Relaxed surfaces of Pd7Se4 (P21212)

Miller indices refer to the conventional cell with roughly a = 7.0 Å, b = 10.4 Å, c = 5.3 Å. A slab's termination, or an adsorbate's site, needn't be the most stable one. Unless it was free, the lattice is the bulk crystal's, which may come from another functional.

A (001) slab with O added as an adsorbate (1 O, 28 Pd and 16 Se atoms), relaxed in RPBE with the first 25 atoms held:
45
Lattice="7.1709 0 0 0 10.5166 0 0 0 25.0506" pbc="T T F"
Se 3.585 0 5.985
Se 1.607 4.15 6.716
Se 5.564 6.367 6.716
Se 0 0 6.994
Pd 2.027 1.758 7.017
Pd 5.144 8.758 7.017
Pd 6.327 4.081 7.716
Pd 3.585 5.258 7.707
Pd 0.844 6.435 7.716
Pd 4.921 0.953 7.827
Pd 2.25 9.564 7.827
Pd 1.52 4.191 9.338
Pd 5.651 6.325 9.338
Pd 0 0 9.519
Se 6.001 2.379 9.527
Se 1.17 8.137 9.527
Pd 2.662 1.284 9.634
Pd 4.508 9.232 9.634
Se 3.585 5.258 10.379
Se 0 5.258 11.112
Pd 0.677 2.347 11.292
Pd 4.263 2.911 11.259
Pd 2.908 7.605 11.259
Pd 6.494 8.17 11.292
Se 3.585 0 11.439
Se 0.064 10.505 12.072
Pd 6.222 3.982 12.927
Se 2.406 2.871 13
Pd 3.529 5.217 13.04
Pd 0.876 6.532 12.977
Se 4.71 7.556 13.04
Pd 5.222 0.879 13.236
Pd 2.097 9.708 13.238
Pd 6.813 9.114 14.432
Pd 1.262 4.197 14.694
Pd 3.158 1.481 14.79
Pd 5.74 6.197 14.804
Pd 4.172 9.059 14.858
Pd 5.205 3.21 15.356
Se 5.969 0.874 15.637
Se 3.445 5.217 15.588
Pd 1.286 6.735 15.699
Se 1.778 9.078 15.696
O 4.336 0.298 16.21
Se 6.854 4.784 16.496

A (001) slab with O added as an adsorbate (1 O, 28 Pd and 16 Se atoms), relaxed in RPBE with the first 25 atoms held:
45
Lattice="7.1709 0 0 0 10.5166 0 0 0 25.0506" pbc="T T F"
Se 3.585 0 5.985
Se 1.607 4.15 6.716
Se 5.564 6.367 6.716
Se 0 0 6.994
Pd 2.027 1.758 7.017
Pd 5.144 8.758 7.017
Pd 6.327 4.081 7.716
Pd 3.585 5.258 7.707
Pd 0.844 6.435 7.716
Pd 4.921 0.953 7.827
Pd 2.25 9.564 7.827
Pd 1.52 4.191 9.338
Pd 5.651 6.325 9.338
Pd 0 0 9.519
Se 6.001 2.379 9.527
Se 1.17 8.137 9.527
Pd 2.662 1.284 9.634
Pd 4.508 9.232 9.634
Se 3.585 5.258 10.379
Se 0 5.258 11.112
Pd 0.677 2.347 11.292
Pd 4.263 2.911 11.259
Pd 2.908 7.605 11.259
Pd 6.494 8.17 11.292
Se 3.585 0 11.439
Se 7.152 0 12.068
Se 4.743 7.56 12.944
Pd 6.443 4.046 13.026
Pd 1.006 6.512 12.97
Pd 5.083 0.945 13.132
Se 2.428 2.856 13.065
Pd 3.681 5.181 13.07
Pd 2.037 9.522 13.192
Pd 5.94 6.385 14.722
Pd 4.456 9.208 14.688
Pd 2.666 1.139 14.919
O 6.792 3.207 14.918
Pd 1.508 4.349 14.92
Pd 7.048 1.15 15.16
Pd 4.689 2.967 15.201
Pd 2.265 7.474 15.293
Se 3.754 5.335 15.634
Se 1.29 9.749 15.66
Se 4.793 0.624 16.238
Se 0.529 6.084 16.38

A (001) slab with O added as an adsorbate (1 O, 28 Pd and 16 Se atoms), relaxed in RPBE with the first 25 atoms held:
45
Lattice="7.1709 0 0 0 10.5166 0 0 0 25.0506" pbc="T T F"
Se 3.585 0 5.985
Se 1.607 4.15 6.716
Se 5.564 6.367 6.716
Se 0 0 6.994
Pd 2.027 1.758 7.017
Pd 5.144 8.758 7.017
Pd 6.327 4.081 7.716
Pd 3.585 5.258 7.707
Pd 0.844 6.435 7.716
Pd 4.921 0.953 7.827
Pd 2.25 9.564 7.827
Pd 1.52 4.191 9.338
Pd 5.651 6.325 9.338
Pd 0 0 9.519
Se 6.001 2.379 9.527
Se 1.17 8.137 9.527
Pd 2.662 1.284 9.634
Pd 4.508 9.232 9.634
Se 3.585 5.258 10.379
Se 0 5.258 11.112
Pd 0.677 2.347 11.292
Pd 4.263 2.911 11.259
Pd 2.908 7.605 11.259
Pd 6.494 8.17 11.292
Se 3.585 0 11.439
Se 7.168 0.006 12.021
Se 2.414 2.922 13
Pd 6.229 3.963 12.979
Pd 3.582 5.236 13.033
Pd 0.962 6.609 13.044
Se 4.761 7.529 12.994
Pd 5.169 0.916 13.106
Pd 1.987 9.655 13.162
Pd 0.248 1.718 14.462
Pd 3.118 1.447 14.746
Pd 1.333 4.298 14.744
Pd 4.139 9.059 14.717
Pd 6.807 9.472 14.738
Pd 5.854 6.197 14.761
Se 1.632 7.993 15.009
Pd 5.165 3.044 15.474
Se 3.666 5.051 15.559
O 4.051 0.163 16.143
Se 5.856 0.696 16.179
Se 6.818 4.678 16.441

A (001) slab (28 Pd and 16 Se atoms), relaxed in RPBE with the first 25 atoms held:
44
Lattice="7.1709 0 0 0 10.5166 0 0 0 25.0506" pbc="T T F"
Se 3.585 0 5.985
Se 1.607 4.15 6.716
Se 5.564 6.367 6.716
Se 0 0 6.994
Pd 2.027 1.758 7.017
Pd 5.144 8.758 7.017
Pd 6.327 4.081 7.716
Pd 3.585 5.258 7.707
Pd 0.844 6.435 7.716
Pd 4.921 0.953 7.827
Pd 2.25 9.564 7.827
Pd 1.52 4.191 9.338
Pd 5.651 6.325 9.338
Pd 0 0 9.519
Se 6.001 2.379 9.527
Se 1.17 8.137 9.527
Pd 2.662 1.284 9.634
Pd 4.508 9.232 9.634
Se 3.585 5.258 10.379
Se 0 5.258 11.112
Pd 0.677 2.347 11.292
Pd 4.263 2.911 11.259
Pd 2.908 7.605 11.259
Pd 6.494 8.17 11.292
Se 3.585 0 11.439
Se 7.152 0.02 12
Se 2.392 2.871 13.012
Pd 6.258 3.941 12.972
Pd 3.582 5.219 13.032
Pd 0.994 6.588 13.044
Se 4.776 7.543 13.026
Pd 5.171 0.873 13.133
Pd 1.946 9.698 13.156
Pd 0.307 1.551 14.555
Pd 6.738 9.164 14.557
Pd 1.337 4.225 14.749
Pd 3.148 1.386 14.798
Pd 5.854 6.187 14.76
Pd 3.982 9.088 14.775
Se 1.672 7.963 15.01
Pd 5.255 3.083 15.441
Se 3.663 5.006 15.554
Se 5.441 0.528 15.77
Se 6.851 4.695 16.451
